Relaxed structures from a DFT study of a free-standing 1.02 nm thick (100) film of Al3Sc (Pm-3m); 5 atomic layers, both faces Al-terminated, with 6 F atoms/nm² adsorbed in an ordered layer on the top face

They can include metastable forms, forms that only their symmetry keeps from distorting, and reference structures, such as a clean host or a free molecule. Many lattices were held, and may come from another functional.

A film (8 Al, 1 F and 2 Sc atoms), relaxed in PBEsol:
11
Lattice="4.0866 0 0 0 4.0866 0 0 0 23.2" pbc="T T F"
Al 2.168 0.004 7.379
Al 0.124 2.048 7.385
Al 2.17 2.048 9.418
Sc 0.126 0.004 9.476
Al 2.174 0.004 11.481
Al 0.128 2.047 11.492
Sc 0.135 0.002 13.513
Al 2.167 2.046 13.56
Al 2.175 0.003 15.419
Al 0.132 2.048 15.606
F 0.475 2.032 17.259

A film (8 Al, 1 F and 2 Sc atoms), relaxed in PBEsol:
11
Lattice="4.0866 0 0 0 4.0866 0 0 0 23.2" pbc="T T F"
Al 3.998 1.958 7.412
Al 1.96 3.996 7.412
Al 1.963 1.961 9.448
Sc 4.005 4.003 9.501
Al 4.015 1.961 11.513
Al 1.964 4.012 11.513
Al 1.958 1.955 13.547
Sc 4.014 4.011 13.547
Al 4.085 1.975 15.56
Al 1.977 4.083 15.56
F 1.106 1.103 16.846

A film (8 Al, 1 F and 2 Sc atoms), relaxed in r2SCAN:
11
Lattice="4.0866 0 0 0 4.0866 0 0 0 23.2" pbc="T T F"
Al 2.168 0.125 7.366
Al 0.127 2.166 7.366
Sc 0.123 0.121 9.443
Al 2.165 2.162 9.391
Al 2.165 0.111 11.47
Al 0.113 2.163 11.47
Sc 0.115 0.113 13.511
Al 2.172 2.17 13.511
Al 2.151 0.034 15.521
Al 0.036 2.148 15.521
F 3.022 3.02 16.787

A film (8 Al, 1 F and 2 Sc atoms), relaxed in PBEsol:
11
Lattice="4.0866 0 0 0 4.0866 0 0 0 23.2" pbc="T T F"
Al 0.011 1.98 7.484
Al 2.055 4.023 7.478
Al 2.056 1.98 9.515
Sc 0.013 4.023 9.574
Al 0.013 1.98 11.59
Al 2.058 4.023 11.578
Sc 0.018 4.023 13.61
Al 2.054 1.98 13.657
Al 2.06 4.023 15.512
Al 0.017 1.98 15.706
F 0.257 1.98 17.374

A film (8 Al, 1 F and 2 Sc atoms), relaxed in r2SCAN:
11
Lattice="4.0866 0 0 0 4.0866 0 0 0 23.2" pbc="T T F"
Al 0.033 1.98 7.475
Al 2.077 4.023 7.47
Al 2.077 1.98 9.496
Sc 0.034 4.023 9.557
Al 0.035 1.98 11.588
Al 2.078 4.023 11.578
Sc 0.035 4.023 13.617
Al 2.078 1.98 13.675
Al 2.078 4.023 15.503
Al 0.036 1.98 15.722
F 0.051 1.98 17.395
